Relaxed surfaces of RbLa7Sb4Te4 (R-3m)

Miller indices refer to the conventional cell with roughly a = 4.6 Å, c = 93.3 Å. A slab's termination, or an adsorbate's site, needn't be the most stable one. Unless it was free, the lattice is the bulk crystal's, which may come from another functional.

A (0001) slab with LaTe2 beyond the crystal's formula (8 La, 1 Rb, 4 Sb and 6 Te atoms), relaxed in r2SCAN+rVV10:
19
Lattice="4.624 0 0 -2.312 4.0045 0 0 0 50.6142" pbc="T T F"
Te 0 0 7.977
La 0 2.67 9.563
Te 2.312 1.335 11.634
La 0 0 13.608
Sb 0 2.67 15.383
La 2.312 1.335 17.297
Sb 0 0 19.151
La 0 2.67 21.054
Te 2.312 1.335 22.848
Rb 0 0 25.307
Te 0 2.67 27.766
La 2.312 1.335 29.56
Sb 0 0 31.463
La 0 2.67 33.317
Sb 2.312 1.335 35.231
La 0 0 37.007
Te 0 2.67 38.98
La 2.312 1.335 41.051
Te 0 0 42.638

A (0001) slab with Rb beyond the crystal's formula (7 La, 2 Rb, 4 Sb and 4 Te atoms), relaxed in r2SCAN+rVV10:
17
Lattice="4.624 0 0 -2.312 4.0045 0 0 0 46.9021" pbc="T T F"
Rb 0 0 8.121
Te 0 2.67 10.392
La 2.312 1.335 12.279
Sb 0 0 14.113
La 0 2.67 16.001
Sb 2.312 1.335 17.878
La 0 0 19.672
Te 0 2.67 21.595
La 2.312 1.335 23.451
Te 0 0 25.307
La 0 2.67 27.23
Sb 2.312 1.335 29.024
La 0 0 30.901
Sb 0 2.67 32.789
La 2.312 1.335 34.623
Te 0 0 36.51
Rb 0 2.67 38.781

A (0001) slab (14 La, 2 Rb, 8 Sb and 8 Te atoms), relaxed in r2SCAN+rVV10:
32
Lattice="4.624 0 0 0 8.0089 0 0 0 46.9021" pbc="T T F"
Rb 0 0.003 8.311
Te 0 2.7 10.408
Te 2.312 6.637 10.414
La 2.312 1.354 12.2
La 0 5.315 12.224
Sb 2.312 4.003 14.124
Sb 0 8.007 14.112
La 0 2.663 15.986
La 2.312 6.678 15.979
Sb 2.312 1.333 17.883
Sb 0 5.338 17.88
La 2.312 4.005 19.68
La 0 8.007 19.681
Te 0 2.669 21.595
Te 2.312 6.674 21.596
La 2.312 1.335 23.451
La 0 5.339 23.451
Te 0 0 25.307
Te 2.312 4.005 25.306
La 0 2.672 27.221
La 2.312 6.674 27.222
Sb 2.312 1.336 29.019
Sb 0 5.341 29.022
La 0 0.007 30.916
La 2.312 4.001 30.924
Sb 0 2.672 32.79
Sb 2.312 6.676 32.778
La 2.312 1.315 34.702
La 0 5.364 34.678
Te 2.312 4.041 36.489
Te 0 7.979 36.494
Rb 0 2.667 38.591
